Relaxed structures from a DFT study of an adlayer of N(CH3)2 on Al/Ir-terminated IrAl(110)

They can include metastable forms and reference structures, such as a clean host or a free molecule. Learned potentials proposed many of the starting structures, and made any amorphous part.

A slab (Al32C2H6Ir32N), relaxed in rev-vdW-DF2 with the first 32 atoms held:
73
Lattice="10.4141 0 0 -3.4714 9.8185 0 0 0 25" pbc="T T F"
Ir 0.868 1.227 6
Al 3.471 1.227 6
Ir 6.075 1.227 6
Al 8.678 1.227 6
Al 0 3.682 6
Ir 2.603 3.682 6
Al 5.207 3.682 6
Ir 7.81 3.682 6
Ir -0.868 6.136 6
Al 1.736 6.136 6
Ir 4.339 6.136 6
Al 6.943 6.136 6
Al -1.736 8.591 6
Ir 0.868 8.591 6
Al 3.471 8.591 6
Ir 6.075 8.591 6
Al 0 0 8.126
Ir 2.603 0 8.126
Al 5.207 0 8.126
Ir 7.81 0 8.126
Ir -0.868 2.455 8.126
Al 1.736 2.455 8.126
Ir 4.339 2.455 8.126
Al 6.943 2.455 8.126
Al -1.736 4.909 8.126
Ir 0.868 4.909 8.126
Al 3.471 4.909 8.126
Ir 6.075 4.909 8.126
Ir -2.603 7.364 8.126
Al 0 7.364 8.126
Ir 2.603 7.364 8.126
Al 5.207 7.364 8.126
Ir 0.866 1.225 10.195
Ir 6.071 1.229 10.205
Ir 2.6 3.693 10.21
Ir 7.804 3.681 10.191
Ir -0.872 6.139 10.191
Ir 4.314 6.142 10.222
Ir 0.899 8.581 10.215
Ir 6.072 8.603 10.188
Al 3.472 1.231 10.271
Al 8.673 1.231 10.262
Al -0.017 3.66 10.255
Al 5.196 3.681 10.283
Al 1.74 6.137 10.286
Al 6.939 6.138 10.255
Al -1.729 8.597 10.272
Al 3.461 8.59 10.316
Ir 0.798 4.88 12.232
Ir 2.596 0.023 12.273
Ir 7.828 0.04 12.286
Ir 9.516 2.437 12.279
Ir 4.314 2.463 12.293
Ir 6.061 4.937 12.257
Ir 7.798 7.368 12.267
Ir 2.487 7.342 12.379
Al 5.215 7.413 12.371
Al 0.014 0.012 12.544
Al 5.208 0.004 12.522
Al 1.711 2.452 12.505
Al 6.918 2.483 12.528
Al 8.636 4.893 12.51
Al -0.063 7.393 12.463
Al 3.511 4.891 12.733
N 3.058 6.152 14.192
H 1.12 5.276 14.448
H 5.043 6.849 14.606
C 1.895 5.809 15.039
C 4.059 6.743 15.096
H 1.434 6.714 15.472
H 3.736 7.733 15.456
H 2.213 5.137 15.857
H 4.222 6.074 15.961

A slab (Al32C4H12Ir32N2), relaxed in rev-vdW-DF2 with the first 32 atoms held:
82
Lattice="10.4141 0 0 -3.4714 9.8185 0 0 0 25" pbc="T T F"
Ir 0.868 1.227 6
Al 3.471 1.227 6
Ir 6.075 1.227 6
Al 8.678 1.227 6
Al 0 3.682 6
Ir 2.603 3.682 6
Al 5.207 3.682 6
Ir 7.81 3.682 6
Ir -0.868 6.136 6
Al 1.736 6.136 6
Ir 4.339 6.136 6
Al 6.943 6.136 6
Al -1.736 8.591 6
Ir 0.868 8.591 6
Al 3.471 8.591 6
Ir 6.075 8.591 6
Al 0 0 8.126
Ir 2.603 0 8.126
Al 5.207 0 8.126
Ir 7.81 0 8.126
Ir -0.868 2.455 8.126
Al 1.736 2.455 8.126
Ir 4.339 2.455 8.126
Al 6.943 2.455 8.126
Al -1.736 4.909 8.126
Ir 0.868 4.909 8.126
Al 3.471 4.909 8.126
Ir 6.075 4.909 8.126
Ir -2.603 7.364 8.126
Al 0 7.364 8.126
Ir 2.603 7.364 8.126
Al 5.207 7.364 8.126
Ir 0.86 1.23 10.203
Ir 6.048 1.23 10.216
Al 8.676 1.232 10.25
Ir 2.627 3.672 10.21
Ir 7.804 3.705 10.202
Ir -0.895 6.139 10.216
Al 1.733 6.141 10.25
Ir 4.332 6.139 10.203
Ir 0.862 8.614 10.202
Ir 6.098 8.581 10.21
Al 3.467 1.229 10.275
Al -0.003 3.688 10.276
Al 5.181 3.658 10.279
Al 6.939 6.138 10.275
Al -1.761 8.567 10.279
Al 3.468 8.597 10.276
Ir 6.001 4.897 12.247
Ir -0.942 9.806 12.247
Ir 7.79 0.051 12.254
Ir 9.511 2.47 12.281
Ir 0.848 4.96 12.254
Ir 2.569 7.379 12.281
Ir 4.195 2.426 12.373
Al 6.939 2.495 12.36
Ir 7.666 7.335 12.373
Al -0.004 7.404 12.36
Al 1.648 2.512 12.461
Al 3.419 4.905 12.518
Al 5.119 7.421 12.461
Al 6.89 9.814 12.518
Al -1.677 4.902 12.716
Al 1.795 9.811 12.716
N 4.753 1.222 14.183
N 8.224 6.132 14.183
H 2.832 0.277 14.373
H 6.304 5.186 14.373
H 6.699 1.981 14.641
H -0.244 6.892 14.641
C 3.586 0.823 14.992
C 7.058 5.732 14.992
C 5.718 1.82 15.118
C -1.225 6.73 15.118
H 3.079 1.698 15.436
H 6.551 6.608 15.435
H 5.348 2.785 15.505
H -1.596 7.695 15.505
H 3.902 0.134 15.799
H 7.374 5.044 15.799
H 5.895 1.133 15.967
H -1.047 6.044 15.967

A slab (Al32C4H12Ir32N2), relaxed in rev-vdW-DF2 with the first 32 atoms held:
82
Lattice="10.4141 0 0 -3.4714 9.8185 0 0 0 25" pbc="T T F"
Ir 0.868 1.227 6
Al 3.471 1.227 6
Ir 6.075 1.227 6
Al 8.678 1.227 6
Al 0 3.682 6
Ir 2.603 3.682 6
Al 5.207 3.682 6
Ir 7.81 3.682 6
Ir -0.868 6.136 6
Al 1.736 6.136 6
Ir 4.339 6.136 6
Al 6.943 6.136 6
Al -1.736 8.591 6
Ir 0.868 8.591 6
Al 3.471 8.591 6
Ir 6.075 8.591 6
Al 0 0 8.126
Ir 2.603 0 8.126
Al 5.207 0 8.126
Ir 7.81 0 8.126
Ir -0.868 2.455 8.126
Al 1.736 2.455 8.126
Ir 4.339 2.455 8.126
Al 6.943 2.455 8.126
Al -1.736 4.909 8.126
Ir 0.868 4.909 8.126
Al 3.471 4.909 8.126
Ir 6.075 4.909 8.126
Ir -2.603 7.364 8.126
Al 0 7.364 8.126
Ir 2.603 7.364 8.126
Al 5.207 7.364 8.126
Ir 6.083 1.23 10.222
Ir 0.845 1.251 10.213
Ir 2.604 3.69 10.223
Ir 7.815 3.66 10.215
Ir -0.86 6.14 10.185
Ir 4.317 6.133 10.215
Al 6.942 6.135 10.235
Ir 0.898 8.578 10.213
Ir 6.075 8.6 10.185
Al 3.475 1.233 10.266
Al 8.669 1.231 10.274
Al -0.017 3.654 10.276
Al 5.2 3.672 10.288
Al 1.742 6.129 10.274
Al -1.726 8.605 10.263
Al 3.451 8.565 10.277
Ir 0.808 4.885 12.244
Ir 6.093 4.934 12.244
Ir 4.337 9.754 12.244
Ir 2.618 0.02 12.268
Ir 4.33 2.442 12.306
Ir -2.602 7.366 12.255
Ir 9.546 2.327 12.369
Al -1.745 4.935 12.362
Ir 2.483 7.321 12.369
Al 5.234 7.364 12.362
Al 1.723 2.444 12.509
Al -0.055 7.406 12.472
Al -3.413 9.781 12.472
Al 1.73 9.803 12.51
Al 6.885 2.518 12.703
Al 3.552 4.876 12.702
N 8.222 2.452 14.173
N 3.042 6.113 14.173
H 7.989 0.325 14.377
H 1.115 5.182 14.373
H 8.278 4.543 14.628
H 4.992 6.868 14.631
C 8.243 1.224 14.99
C 1.875 5.722 14.988
C 8.458 3.565 15.105
C 4.009 6.709 15.107
H 9.239 1.052 15.437
H 1.38 6.602 15.434
H -0.922 3.546 15.491
H 3.644 7.677 15.491
H 7.485 1.289 15.794
H 2.19 5.029 15.792
H 7.753 3.499 15.956
H 4.183 6.023 15.957

A slab (Al32C4H12Ir32N2), relaxed in rev-vdW-DF2 with the first 32 atoms held:
82
Lattice="10.4141 0 0 -3.4714 9.8185 0 0 0 25" pbc="T T F"
Ir 0.868 1.227 6
Al 3.471 1.227 6
Ir 6.075 1.227 6
Al 8.678 1.227 6
Al 0 3.682 6
Ir 2.603 3.682 6
Al 5.207 3.682 6
Ir 7.81 3.682 6
Ir -0.868 6.136 6
Al 1.736 6.136 6
Ir 4.339 6.136 6
Al 6.943 6.136 6
Al -1.736 8.591 6
Ir 0.868 8.591 6
Al 3.471 8.591 6
Ir 6.075 8.591 6
Al 0 0 8.126
Ir 2.603 0 8.126
Al 5.207 0 8.126
Ir 7.81 0 8.126
Ir -0.868 2.455 8.126
Al 1.736 2.455 8.126
Ir 4.339 2.455 8.126
Al 6.943 2.455 8.126
Al -1.736 4.909 8.126
Ir 0.868 4.909 8.126
Al 3.471 4.909 8.126
Ir 6.075 4.909 8.126
Ir -2.603 7.364 8.126
Al 0 7.364 8.126
Ir 2.603 7.364 8.126
Al 5.207 7.364 8.126
Ir 0.884 1.228 10.203
Ir 6.056 1.243 10.227
Al 8.697 1.249 10.246
Ir 2.62 3.659 10.227
Ir 7.814 3.681 10.202
Ir -0.866 6.119 10.178
Ir 4.321 6.148 10.202
Al -1.744 8.571 10.239
Ir 0.9 8.582 10.219
Ir 6.079 8.588 10.188
Al 3.481 1.229 10.293
Al 0.007 3.667 10.267
Al 5.208 3.666 10.311
Al 1.747 6.135 10.289
Al 6.941 6.128 10.256
Al 3.47 8.6 10.279
Ir 7.891 0.036 12.223
Ir -0.859 9.727 12.221
Ir -0.828 2.448 12.292
Ir 0.877 4.866 12.261
Ir 6.115 4.921 12.279
Ir 7.816 7.326 12.269
Ir 4.375 2.328 12.39
Al 3.515 4.923 12.37
Al -0.018 7.278 12.351
Ir 2.732 7.365 12.361
Al 6.962 2.459 12.507
Al 5.277 7.362 12.48
Al -3.427 9.808 12.498
Al -1.717 4.881 12.553
Al 1.723 2.454 12.741
Al 1.758 9.765 12.678
N 3.053 2.481 14.21
N 2.131 8.517 14.19
H 2.887 0.374 14.483
H 4.051 9.413 14.485
H 3.019 4.588 14.591
H 0.158 7.763 14.577
C 3.12 1.285 15.07
C 3.253 3.636 15.099
C 1.139 7.883 15.07
C 3.28 8.858 15.055
H 1.478 6.888 15.404
H 4.127 1.168 15.513
H 4.291 3.682 15.468
H 3.749 7.95 15.475
H 2.377 1.364 15.886
H 2.943 9.504 15.889
H 2.562 3.57 15.96
H 0.962 8.516 15.96

A slab (Al32C4H12Ir32N2), relaxed in rev-vdW-DF2 with the first 32 atoms held:
82
Lattice="10.4141 0 0 -3.4714 9.8185 0 0 0 25" pbc="T T F"
Ir 0.868 1.227 6
Al 3.471 1.227 6
Ir 6.075 1.227 6
Al 8.678 1.227 6
Al 0 3.682 6
Ir 2.603 3.682 6
Al 5.207 3.682 6
Ir 7.81 3.682 6
Ir -0.868 6.136 6
Al 1.736 6.136 6
Ir 4.339 6.136 6
Al 6.943 6.136 6
Al -1.736 8.591 6
Ir 0.868 8.591 6
Al 3.471 8.591 6
Ir 6.075 8.591 6
Al 0 0 8.126
Ir 2.603 0 8.126
Al 5.207 0 8.126
Ir 7.81 0 8.126
Ir -0.868 2.455 8.126
Al 1.736 2.455 8.126
Ir 4.339 2.455 8.126
Al 6.943 2.455 8.126
Al -1.736 4.909 8.126
Ir 0.868 4.909 8.126
Al 3.471 4.909 8.126
Ir 6.075 4.909 8.126
Ir -2.603 7.364 8.126
Al 0 7.364 8.126
Ir 2.603 7.364 8.126
Al 5.207 7.364 8.126
Ir 0.876 1.239 10.196
Ir 6.071 1.221 10.185
Al 8.664 1.204 10.234
Ir 2.578 3.687 10.217
Al 5.189 3.661 10.234
Ir 7.809 3.68 10.182
Ir 4.347 6.148 10.196
Ir -0.857 6.152 10.232
Ir 0.868 8.591 10.213
Ir 6.088 8.568 10.217
Al 3.467 1.224 10.268
Al 0.009 3.691 10.281
Al 1.73 6.139 10.313
Al 6.948 6.148 10.281
Al -1.732 8.587 10.313
Al 3.47 8.585 10.268
Ir 9.489 2.418 12.219
Ir 6.059 4.843 12.219
Ir 2.61 0.042 12.3
Ir 4.314 2.456 12.259
Ir 2.642 7.384 12.3
Ir 4.349 9.794 12.259
Al 0.024 0.025 12.359
Ir 0.772 4.892 12.383
Al 3.487 4.941 12.359
Al 8.654 4.875 12.41
Ir 7.827 7.268 12.382
Al 5.221 0.019 12.531
Al 6.899 2.392 12.499
Al 0.01 7.378 12.528
Al 1.784 2.459 12.761
Al 5.196 7.41 12.762
N 1.323 3.722 14.218
N 6.542 7.399 14.219
H -0.611 2.849 14.472
H 6.36 5.285 14.474
H 3.31 4.4 14.621
H 6.522 9.498 14.619
C 0.158 3.388 15.062
C 2.327 4.316 15.114
C 6.616 6.189 15.063
C 6.769 8.543 15.114
H -0.309 4.298 15.483
H 2.016 5.318 15.456
H 7.63 6.052 15.48
H -2.597 8.584 15.455
H 0.475 2.732 15.895
H 5.894 6.271 15.898
H 2.481 3.66 15.991
H 6.099 8.471 15.991

A slab (Al32C6H18Ir32N3), relaxed in rev-vdW-DF2 with the first 32 atoms held:
91
Lattice="10.4141 0 0 -3.4714 9.8185 0 0 0 25" pbc="T T F"
Ir 0.868 1.227 6
Al 3.471 1.227 6
Ir 6.075 1.227 6
Al 8.678 1.227 6
Al 0 3.682 6
Ir 2.603 3.682 6
Al 5.207 3.682 6
Ir 7.81 3.682 6
Ir -0.868 6.136 6
Al 1.736 6.136 6
Ir 4.339 6.136 6
Al 6.943 6.136 6
Al -1.736 8.591 6
Ir 0.868 8.591 6
Al 3.471 8.591 6
Ir 6.075 8.591 6
Al 0 0 8.126
Ir 2.603 0 8.126
Al 5.207 0 8.126
Ir 7.81 0 8.126
Ir -0.868 2.455 8.126
Al 1.736 2.455 8.126
Ir 4.339 2.455 8.126
Al 6.943 2.455 8.126
Al -1.736 4.909 8.126
Ir 0.868 4.909 8.126
Al 3.471 4.909 8.126
Ir 6.075 4.909 8.126
Ir -2.603 7.364 8.126
Al 0 7.364 8.126
Ir 2.603 7.364 8.126
Al 5.207 7.364 8.126
Ir 0.897 1.23 10.192
Ir 6.06 1.236 10.223
Al 8.697 1.243 10.232
Ir 2.619 3.656 10.222
Ir 7.817 3.676 10.199
Ir -0.885 6.142 10.195
Ir 4.332 6.149 10.214
Ir 0.902 8.579 10.229
Ir 6.095 8.562 10.213
Al 3.485 1.222 10.283
Al 5.193 3.645 10.272
Al 0.009 3.676 10.259
Al 1.752 6.136 10.284
Al 6.937 6.128 10.267
Al -1.741 8.563 10.26
Al 3.477 8.592 10.282
Ir 7.914 0.025 12.215
Ir 6.086 4.829 12.237
Ir -0.846 9.734 12.235
Al 0.07 0.032 12.348
Ir -0.817 2.444 12.282
Ir 0.898 4.866 12.258
Ir 4.38 2.306 12.383
Al 3.505 4.916 12.359
Ir 7.851 7.213 12.356
Al 0.001 7.276 12.354
Ir 2.749 7.356 12.369
Al 6.974 2.411 12.505
Al -1.677 4.829 12.481
Al 1.729 2.479 12.732
Al 5.268 7.394 12.653
Al 1.791 9.756 12.672
N 3.058 2.443 14.202
N 6.548 7.375 14.181
N 2.142 8.519 14.205
H 2.829 0.329 14.408
H 6.236 5.265 14.394
H 4.051 9.42 14.501
H 3.102 4.538 14.63
H 0.171 7.76 14.579
H 6.686 9.466 14.625
C 3.078 1.224 15.027
C 6.541 6.15 15.001
C 3.285 3.567 15.12
C 1.148 7.884 15.079
C 6.842 8.482 15.099
C 3.282 8.865 15.074
H 7.539 5.936 15.426
H 1.487 6.888 15.413
H 4.074 1.058 15.478
H 4.318 3.559 15.51
H 3.751 7.957 15.499
H -2.528 8.433 15.459
H 2.322 1.296 15.834
H 5.81 6.253 15.829
H 2.941 9.511 15.907
H 2.578 3.51 15.971
H 6.166 8.441 15.974
H 0.964 8.515 15.971

A slab (Al32C6H18Ir32N3), relaxed in rev-vdW-DF2 with the first 32 atoms held:
91
Lattice="10.4141 0 0 -3.4714 9.8185 0 0 0 25" pbc="T T F"
Ir 0.868 1.227 6
Al 3.471 1.227 6
Ir 6.075 1.227 6
Al 8.678 1.227 6
Al 0 3.682 6
Ir 2.603 3.682 6
Al 5.207 3.682 6
Ir 7.81 3.682 6
Ir -0.868 6.136 6
Al 1.736 6.136 6
Ir 4.339 6.136 6
Al 6.943 6.136 6
Al -1.736 8.591 6
Ir 0.868 8.591 6
Al 3.471 8.591 6
Ir 6.075 8.591 6
Al 0 0 8.126
Ir 2.603 0 8.126
Al 5.207 0 8.126
Ir 7.81 0 8.126
Ir -0.868 2.455 8.126
Al 1.736 2.455 8.126
Ir 4.339 2.455 8.126
Al 6.943 2.455 8.126
Al -1.736 4.909 8.126
Ir 0.868 4.909 8.126
Al 3.471 4.909 8.126
Ir 6.075 4.909 8.126
Ir -2.603 7.364 8.126
Al 0 7.364 8.126
Ir 2.603 7.364 8.126
Al 5.207 7.364 8.126
Ir 0.881 1.242 10.188
Ir 6.075 1.21 10.199
Al 8.679 1.221 10.21
Ir 2.585 3.684 10.225
Al 5.192 3.658 10.229
Ir 7.813 3.68 10.179
Ir -0.854 6.138 10.221
Ir 4.317 6.161 10.217
Ir 0.887 8.585 10.238
Ir 6.092 8.562 10.215
Al 3.478 1.225 10.268
Al 0.017 3.688 10.273
Al 1.743 6.14 10.341
Al 6.941 6.141 10.27
Al -1.731 8.586 10.289
Al 3.464 8.584 10.286
Ir 7.892 0.013 12.215
Ir 9.504 2.426 12.215
Ir 6.065 4.836 12.209
Al 0.064 0.039 12.343
Ir 2.625 0.02 12.273
Ir 4.335 2.448 12.268
Ir 0.78 4.873 12.39
Al 3.498 4.941 12.374
Al 8.653 4.862 12.42
Al -0.011 7.326 12.391
Ir 7.841 7.259 12.362
Ir 2.727 7.391 12.4
Al 6.915 2.407 12.487
Al 5.196 0.045 12.713
Al 1.792 2.429 12.742
Al 5.26 7.373 12.691
N 1.346 3.675 14.223
N 6.56 7.427 14.207
N 2.134 8.625 14.211
H -0.606 2.854 14.493
H 6.36 5.32 14.49
H 4.084 9.436 14.485
H 3.36 4.288 14.613
H 0.115 8.011 14.587
H 6.601 9.533 14.595
C 0.186 3.36 15.08
C 2.385 4.203 15.12
C 6.628 6.227 15.065
C 1.081 8.128 15.108
C 6.821 8.571 15.09
C 3.282 8.952 15.076
H -2.541 8.589 15.423
H -0.247 4.278 15.52
H 2.105 5.191 15.522
H 7.645 6.086 15.476
H 3.697 8.04 15.547
H 1.36 7.161 15.559
H 0.497 2.684 15.9
H 5.915 6.327 15.907
H 0.904 8.862 15.918
H 2.97 9.655 15.873
H 2.538 3.504 15.963
H 6.165 8.52 15.98

A slab (Al32C6H18Ir32N3), relaxed in rev-vdW-DF2 with the first 32 atoms held:
91
Lattice="10.4141 0 0 -3.4714 9.8185 0 0 0 25" pbc="T T F"
Ir 0.868 1.227 6
Al 3.471 1.227 6
Ir 6.075 1.227 6
Al 8.678 1.227 6
Al 0 3.682 6
Ir 2.603 3.682 6
Al 5.207 3.682 6
Ir 7.81 3.682 6
Ir -0.868 6.136 6
Al 1.736 6.136 6
Ir 4.339 6.136 6
Al 6.943 6.136 6
Al -1.736 8.591 6
Ir 0.868 8.591 6
Al 3.471 8.591 6
Ir 6.075 8.591 6
Al 0 0 8.126
Ir 2.603 0 8.126
Al 5.207 0 8.126
Ir 7.81 0 8.126
Ir -0.868 2.455 8.126
Al 1.736 2.455 8.126
Ir 4.339 2.455 8.126
Al 6.943 2.455 8.126
Al -1.736 4.909 8.126
Ir 0.868 4.909 8.126
Al 3.471 4.909 8.126
Ir 6.075 4.909 8.126
Ir -2.603 7.364 8.126
Al 0 7.364 8.126
Ir 2.603 7.364 8.126
Al 5.207 7.364 8.126
Ir 0.859 1.23 10.197
Ir 6.043 1.233 10.223
Al 8.67 1.236 10.239
Ir 2.627 3.681 10.222
Ir 7.802 3.705 10.195
Ir -0.902 6.143 10.21
Ir 4.304 6.146 10.227
Ir 0.889 8.603 10.219
Ir 6.093 8.593 10.199
Al 3.467 1.232 10.27
Al -0.015 3.668 10.251
Al 5.176 3.663 10.282
Al 1.735 6.143 10.26
Al 6.931 6.141 10.259
Al -1.762 8.574 10.27
Al 3.452 8.599 10.307
Ir 2.519 0.003 12.239
Ir 0.797 4.92 12.212
Ir 6.004 4.914 12.237
Ir 7.805 0.081 12.261
Ir 9.496 2.455 12.281
Al -0.065 7.418 12.318
Al 5.129 7.456 12.331
Ir 4.191 2.437 12.381
Al 1.638 2.495 12.448
Al 6.928 2.512 12.363
Ir 7.651 7.343 12.364
Ir 2.46 7.365 12.378
Al 10.369 0.007 12.544
Al 5.265 0.003 12.714
Al -1.71 4.889 12.673
Al 3.466 4.894 12.703
N 4.751 1.224 14.194
N 8.238 6.125 14.158
N 3.054 6.165 14.187
H 2.834 0.273 14.369
H 6.343 5.148 14.389
H 1.15 5.238 14.473
H -0.329 7.122 14.572
H 4.936 7.119 14.56
H 6.685 2.009 14.661
C 3.586 0.812 14.997
C 7.144 5.624 15.004
C 5.706 1.825 15.134
C 1.951 5.732 15.06
C -1.246 6.783 15.079
C 4.011 6.821 15.08
H 3.075 1.683 15.449
H 5.321 2.781 15.532
H -1.717 7.671 15.538
H 3.574 7.739 15.513
H 6.69 6.439 15.591
H 1.516 6.592 15.6
H 7.53 4.855 15.703
H 3.903 0.118 15.8
H 2.326 5.003 15.807
H -0.938 6.084 15.882
H 4.303 6.139 15.902
H 5.892 1.135 15.98

A slab (Al32C6H18Ir32N3), relaxed in rev-vdW-DF2 with the first 32 atoms held:
91
Lattice="10.4141 0 0 -3.4714 9.8185 0 0 0 25" pbc="T T F"
Ir 0.868 1.227 6
Al 3.471 1.227 6
Ir 6.075 1.227 6
Al 8.678 1.227 6
Al 0 3.682 6
Ir 2.603 3.682 6
Al 5.207 3.682 6
Ir 7.81 3.682 6
Ir -0.868 6.136 6
Al 1.736 6.136 6
Ir 4.339 6.136 6
Al 6.943 6.136 6
Al -1.736 8.591 6
Ir 0.868 8.591 6
Al 3.471 8.591 6
Ir 6.075 8.591 6
Al 0 0 8.126
Ir 2.603 0 8.126
Al 5.207 0 8.126
Ir 7.81 0 8.126
Ir -0.868 2.455 8.126
Al 1.736 2.455 8.126
Ir 4.339 2.455 8.126
Al 6.943 2.455 8.126
Al -1.736 4.909 8.126
Ir 0.868 4.909 8.126
Al 3.471 4.909 8.126
Ir 6.075 4.909 8.126
Ir -2.603 7.364 8.126
Al 0 7.364 8.126
Ir 2.603 7.364 8.126
Al 5.207 7.364 8.126
Ir 0.877 1.243 10.23
Ir 6.078 1.24 10.208
Ir 2.599 3.693 10.231
Ir 7.815 3.657 10.211
Ir -0.86 6.15 10.192
Ir 4.314 6.132 10.204
Al 6.929 6.115 10.211
Ir 0.874 8.583 10.232
Ir 6.069 8.602 10.175
Al 3.466 1.231 10.308
Al 8.674 1.238 10.268
Al -0.016 3.662 10.278
Al 5.196 3.675 10.275
Al 1.735 6.132 10.279
Al -1.717 8.605 10.27
Al 3.444 8.563 10.26
Ir 6.075 4.924 12.241
Ir 7.758 7.335 12.199
Ir 4.324 9.765 12.23
Ir 4.347 2.481 12.312
Ir 0.784 4.91 12.258
Ir 2.468 7.34 12.349
Al 5.19 7.354 12.345
Ir 2.497 0.001 12.376
Al 5.213 0.032 12.365
Ir 9.538 2.349 12.375
Al 8.653 4.934 12.352
Al 6.924 9.794 12.412
Al 1.723 2.461 12.508
Al 6.897 2.535 12.73
Al 3.547 4.912 12.708
Al -0.044 7.421 12.716
N 8.236 2.463 14.2
N 3.032 6.126 14.19
N -0.445 8.655 14.241
H 8.004 0.343 14.399
H 1.128 5.16 14.394
H -2.384 7.814 14.509
H 8.278 4.553 14.646
H 4.974 6.902 14.634
H 1.548 9.309 14.638
C 8.264 1.235 15.016
C 1.887 5.699 15.012
C 8.475 3.579 15.125
C 3.998 6.731 15.118
C -1.618 8.365 15.087
C 0.555 9.276 15.12
H 3.737 0.485 15.398
H 9.264 1.062 15.454
H -0.9 3.572 15.499
H 1.382 6.557 15.491
H 3.628 7.697 15.508
H -2.076 9.294 15.474
H 7.518 1.308 15.832
H 2.224 4.995 15.798
H -1.312 7.737 15.947
H 7.781 3.509 15.985
H 4.187 6.049 15.968
H 0.672 8.677 16.044

A slab (Al32C8H24Ir32N4), relaxed in rev-vdW-DF2 with the first 32 atoms held:
100
Lattice="10.4141 0 0 -3.4714 9.8185 0 0 0 25" pbc="T T F"
Ir 0.868 1.227 6
Al 3.471 1.227 6
Ir 6.075 1.227 6
Al 8.678 1.227 6
Al 0 3.682 6
Ir 2.603 3.682 6
Al 5.207 3.682 6
Ir 7.81 3.682 6
Ir -0.868 6.136 6
Al 1.736 6.136 6
Ir 4.339 6.136 6
Al 6.943 6.136 6
Al -1.736 8.591 6
Ir 0.868 8.591 6
Al 3.471 8.591 6
Ir 6.075 8.591 6
Al 0 0 8.126
Ir 2.603 0 8.126
Al 5.207 0 8.126
Ir 7.81 0 8.126
Ir -0.868 2.455 8.126
Al 1.736 2.455 8.126
Ir 4.339 2.455 8.126
Al 6.943 2.455 8.126
Al -1.736 4.909 8.126
Ir 0.868 4.909 8.126
Al 3.471 4.909 8.126
Ir 6.075 4.909 8.126
Ir -2.603 7.364 8.126
Al 0 7.364 8.126
Ir 2.603 7.364 8.126
Al 5.207 7.364 8.126
Ir 0.865 1.243 10.208
Ir 6.059 1.224 10.207
Ir 2.625 3.654 10.224
Ir 7.844 3.67 10.223
Ir -0.883 6.133 10.207
Ir 4.336 6.152 10.207
Ir 0.901 8.58 10.223
Ir 6.097 8.563 10.223
Al 3.473 1.218 10.27
Al 8.704 1.243 10.253
Al 0.01 3.683 10.27
Al 5.199 3.652 10.253
Al 6.944 6.127 10.27
Al 1.761 6.153 10.254
Al -1.743 8.561 10.254
Al 3.481 8.592 10.27
Ir 7.901 0.011 12.227
Ir 6.093 4.819 12.227
Ir 0.957 4.921 12.229
Ir -0.849 9.729 12.227
Al 6.94 2.38 12.349
Al 3.54 4.935 12.35
Al 0.07 0.025 12.35
Ir 4.387 2.304 12.365
Ir -0.71 2.458 12.364
Ir 7.859 7.212 12.364
Al -0.002 7.29 12.35
Ir 2.762 7.368 12.364
Al 1.808 2.459 12.653
Al 8.698 4.837 12.652
Al 5.281 7.367 12.654
Al 1.756 9.748 12.653
N 3.075 2.48 14.195
N 9.095 3.631 14.193
N 6.55 7.388 14.195
N 2.159 8.545 14.195
H 2.811 0.375 14.427
H 0.574 4.585 14.432
H 6.282 5.283 14.428
H 4.054 9.498 14.426
H 7.154 2.822 14.601
H 3.193 4.579 14.609
H 0.22 7.736 14.609
H 6.665 9.486 14.61
C 3.082 1.27 15.032
C -0.179 4.027 15.034
C 6.559 6.177 15.032
C 3.303 8.942 15.031
C 8.129 2.99 15.093
C 3.353 3.602 15.099
C 1.196 7.907 15.098
C 6.83 8.509 15.099
H 4.08 1.094 15.476
H 8.506 2.016 15.455
H 0.322 3.145 15.476
H 4.395 3.568 15.466
H 7.559 5.998 15.47
H 1.574 6.934 15.462
H 3.804 8.059 15.473
H -2.54 8.477 15.461
H 2.338 1.367 15.85
H -0.521 4.692 15.854
H 5.82 6.274 15.854
H 2.964 9.609 15.851
H 2.671 3.571 15.971
H 7.932 3.639 15.969
H 6.152 8.476 15.975
H 1 8.558 15.973
